Relaxed structures: P213 CoSi(110) on I-42d ZnSiAs2(110)

3 cells of CoSi(110) on 2 of ZnSiAs2(110), with [1-11] along [1-10]; the film is strained by +4.3% and +1.7% in the plane and −1.8% along its normal. The learned potential PET-MAD placed the film on the substrate, for up to three pairs of terminations. DFT then relaxed up to 6 Å on each side of the interface, with the rest of the substrate held and the rest of the film rigid, and the same atoms of each slab alone.

The interface (48 As, 48 Co, 72 Si and 24 Zn atoms), relaxed in r2SCAN+rVV10:
192
Lattice="4.6433 6.4012 0 -8.8246 6.4012 0 0 0 50.4" pbc="T T F"
As -5.364 3.942 7.597
As 1.37 3.942 7.597
As -3.099 6.998 7.902
As 3.635 6.998 7.902
Zn -0.705 3.013 8.397
Si -5.171 6.024 8.419
Si 1.563 6.024 8.419
Zn -2.796 9.414 8.397
Zn -4.47 3.272 9.841
Zn 2.264 3.272 9.841
Si -8.789 6.389 9.929
Si -2.055 6.389 9.929
As -6.554 7.196 9.893
As 0.18 7.195 9.893
As -2.142 4.024 10.034
As -4.233 10.425 10.034
As -1.049 0.818 11.887
Si -1.048 3.183 11.948
As -3.14 7.219 11.887
Si -3.139 9.584 11.948
As 1.19 3.961 11.964
Zn -5.44 6.41 11.951
Zn 1.294 6.41 11.951
As -0.901 10.363 11.964
Zn 0 0 13.911
Si -4.412 3.201 13.911
Si 2.322 3.201 13.911
As -2.178 3.96 13.861
Zn -2.091 6.401 13.911
As -4.268 10.362 13.861
As -6.531 7.242 13.961
As 0.202 7.242 13.961
As -5.486 4.041 15.838
As 1.248 4.041 15.838
Zn -1.045 3.201 15.888
Si -5.458 6.401 15.888
Si 1.276 6.401 15.888
As -3.223 7.161 15.938
As 3.511 7.161 15.938
Zn -3.136 9.602 15.888
As -6.59 7.161 17.815
As 0.144 7.161 17.815
Si 0 0 17.865
Zn -4.412 3.201 17.865
Zn 2.322 3.201 17.865
As -2.119 4.041 17.915
Si -2.091 6.401 17.865
As -4.21 10.442 17.915
As -1.074 0.841 19.792
Si -1.045 3.201 19.842
Zn -5.458 6.401 19.842
Zn 1.276 6.401 19.842
As -3.164 7.242 19.792
Si -3.136 9.602 19.842
As 1.189 3.96 19.891
As -0.901 10.362 19.891
Zn 0 0 21.819
Si -4.412 3.201 21.819
Si 2.322 3.201 21.819
As -2.178 3.96 21.769
Zn -2.091 6.401 21.819
As -4.268 10.362 21.769
As -6.531 7.242 21.868
As 0.202 7.242 21.868
As -5.486 4.041 23.746
As 1.248 4.041 23.746
Zn -1.045 3.201 23.796
Si -5.458 6.401 23.796
Si 1.276 6.401 23.796
As -3.223 7.161 23.846
As 3.511 7.161 23.846
Zn -3.136 9.602 23.796
As -6.589 7.159 25.736
As 0.134 7.171 25.735
Zn -6.448 9.57 25.675
As -4.218 10.437 25.71
Zn -4.394 3.197 25.781
As -2.128 4.072 25.828
Si -2.113 6.424 25.821
Si -4.185 12.79 25.786
Si -0.895 3.196 27.623
As 1.291 3.975 27.639
Si -3.094 9.604 27.575
As -1.087 0.886 27.709
Zn -5.431 6.397 27.747
Zn 1.242 6.404 27.773
As -0.924 10.389 27.786
As -3.122 7.222 27.852
As -4.355 10.788 29.133
Si -6.35 9.67 29.531
As -1.433 3.939 29.761
As 0.164 7.298 29.81
Si -0.756 9.447 29.925
Zn -0.384 0.445 30.027
Zn -2.082 6.241 30.041
As -6.15 7.343 30.033
Si -3.695 3.844 31.177
Si 0.431 3.837 31.26
Si -3.852 10.149 31.294
Si 1.53 7.478 31.737
Co -6.34 9.432 31.724
Co -1.886 9.373 31.841
Co -1.804 2.965 31.867
Si -7.65 7.439 31.894
Si -3.15 7.55 31.893
Co -0.745 6.986 32.307
Co -5.37 6.935 32.351
Co 3.696 6.902 32.403
Co -3.081 5.404 32.582
Co 1.334 5.328 32.651
Co -3.001 11.681 32.713
Si -5.44 4.743 33.087
Si -5.326 11.138 33.128
Si -0.926 4.783 33.174
Co 0.519 9.229 33.249
Co 0.364 2.775 33.312
Co -4.066 9.189 33.333
Si -6.195 8.486 33.848
Si -1.799 2.086 33.885
Si -1.623 8.5 33.861
Si -4.003 6.903 34.207
Si 0.535 6.929 34.175
Si -8.473 6.868 34.254
Co -1.801 6.248 34.741
Si -3.192 4.331 34.753
Si 1.298 4.32 34.781
Co -6.269 6.219 34.768
Co 2.682 6.237 34.773
Si -3.038 10.702 34.79
Co -0.899 3.715 35.41
Co -5.249 10.096 35.419
Co -0.733 10.109 35.402
Co -3.057 8.521 35.646
Co 1.425 8.536 35.644
Co 1.268 2.122 35.661
Si -1.015 1.528 36.285
Co -4.064 5.984 36.298
Co 0.423 6 36.29
Si -5.353 7.924 36.273
Si -0.86 7.928 36.273
Co -3.91 12.378 36.322
Si -6.25 5.311 36.86
Si -1.761 5.311 36.86
Si 2.728 5.311 36.86
Si -4.048 3.732 37.248
Si 0.441 3.732 37.248
Si -3.894 10.133 37.248
Co -1.897 3.026 37.789
Si -7.612 7.512 37.814
Si -3.122 7.512 37.814
Si 1.367 7.512 37.814
Co -6.232 9.428 37.789
Co -1.743 9.428 37.789
Co -5.322 6.907 38.419
Co -0.832 6.907 38.419
Co 3.657 6.907 38.419
Co -3.125 5.319 38.663
Co 1.365 5.319 38.663
Co -2.971 11.72 38.663
Co 0.341 2.812 39.311
Si -5.442 4.704 39.324
Si -0.952 4.704 39.324
Co -3.995 9.214 39.311
Co 0.495 9.214 39.311
Si -5.288 11.105 39.324
Si -1.841 2.139 39.885
Si -6.176 8.54 39.885
Si -1.687 8.54 39.885
Si 0.363 0.517 40.249
Si -3.972 6.919 40.249
Si 0.517 6.919 40.249
Co -6.307 6.226 40.741
Co -1.818 6.226 40.741
Co 2.671 6.226 40.741
Si -3.22 4.263 41.006
Si 1.269 4.263 41.006
Si -3.067 10.664 41.006
Co -0.942 3.73 41.491
Co -5.277 10.132 41.491
Co -0.788 10.131 41.491
Co 1.313 2.045 41.647
Co -3.022 8.446 41.647
Co 1.467 8.446 41.647
Si -0.977 1.532 42.263
Co -4.086 5.997 42.281
Co 0.403 5.997 42.281
Si -5.313 7.933 42.263
Si -0.823 7.933 42.263
Co -3.932 12.398 42.281
Si -6.311 5.442 42.836
Si -1.822 5.442 42.836
Si 2.668 5.442 42.836

The strained slab of P213 CoSi(110) alone (48 Co and 48 Si atoms), relaxed in r2SCAN+rVV10:
96
Lattice="4.6433 6.4012 0 -8.8246 6.4012 0 0 0 25.6" pbc="T T F"
Si -4.083 3.591 6.985
Si 0.406 3.591 6.985
Si -3.929 9.993 6.985
Co -1.876 3.027 7.564
Si -7.518 7.501 7.559
Si -3.028 7.501 7.559
Si 1.461 7.501 7.559
Co -6.211 9.428 7.564
Co -1.722 9.428 7.564
Co -5.245 7.001 8.178
Co -0.756 7.001 8.178
Co 3.734 7.001 8.178
Co -3.132 5.287 8.327
Co 1.357 5.286 8.327
Co -2.978 11.688 8.327
Si -5.432 4.786 8.831
Si -0.943 4.785 8.831
Si -5.278 11.187 8.831
Co 0.358 2.805 9.101
Co -3.977 9.206 9.101
Co 0.512 9.206 9.101
Si -1.818 2.116 9.599
Si -6.154 8.517 9.599
Si -1.664 8.517 9.599
Si -8.435 6.895 9.963
Si -3.946 6.895 9.963
Si 0.544 6.895 9.963
Si -3.174 4.335 10.515
Si 1.315 4.335 10.515
Co -6.289 6.226 10.523
Co -1.8 6.226 10.523
Co 2.69 6.226 10.523
Si -3.02 10.736 10.515
Co -0.884 3.705 11.165
Co -5.219 10.106 11.165
Co -0.73 10.106 11.165
Co 1.294 2.13 11.415
Co -3.042 8.532 11.415
Co 1.448 8.532 11.415
Si -1.001 1.526 12.023
Si -5.336 7.927 12.023
Si -0.847 7.927 12.023
Co -4.05 5.993 12.051
Co 0.439 5.993 12.051
Co -3.896 12.394 12.051
Si -6.231 5.312 12.613
Si -1.742 5.312 12.613
Si 2.747 5.312 12.613
Si -4.03 3.734 13
Si 0.46 3.734 13
Si -3.876 10.135 13
Co -1.878 3.028 13.541
Co -6.213 9.429 13.541
Co -1.724 9.429 13.541
Si -7.593 7.514 13.566
Si -3.103 7.514 13.566
Si 1.386 7.514 13.566
Co -5.303 6.908 14.171
Co -0.814 6.908 14.171
Co 3.676 6.908 14.171
Co -3.106 5.321 14.415
Co 1.384 5.321 14.415
Co -2.952 11.722 14.415
Co 0.36 2.814 15.063
Si -5.423 4.705 15.077
Si -0.933 4.705 15.077
Co -3.976 9.215 15.063
Co 0.514 9.215 15.063
Si -5.269 11.106 15.077
Si -1.822 2.141 15.638
Si -6.157 8.542 15.638
Si -1.668 8.542 15.638
Si -8.443 6.92 16.001
Si -3.954 6.92 16.001
Si 0.536 6.92 16.001
Co -6.289 6.228 16.494
Co -1.799 6.228 16.494
Co 2.69 6.228 16.494
Si -3.202 4.265 16.758
Si 1.288 4.265 16.758
Si -3.048 10.666 16.758
Co -0.923 3.732 17.243
Co -5.259 10.133 17.243
Co -0.769 10.133 17.243
Co 1.332 2.046 17.4
Co -3.003 8.447 17.4
Co 1.486 8.447 17.4
Si -0.959 1.534 18.016
Co -4.068 5.998 18.033
Co 0.422 5.998 18.033
Si -5.294 7.935 18.016
Si -0.805 7.935 18.016
Co -3.914 12.399 18.033
Si -6.292 5.444 18.588
Si -1.803 5.444 18.588
Si 2.686 5.444 18.588
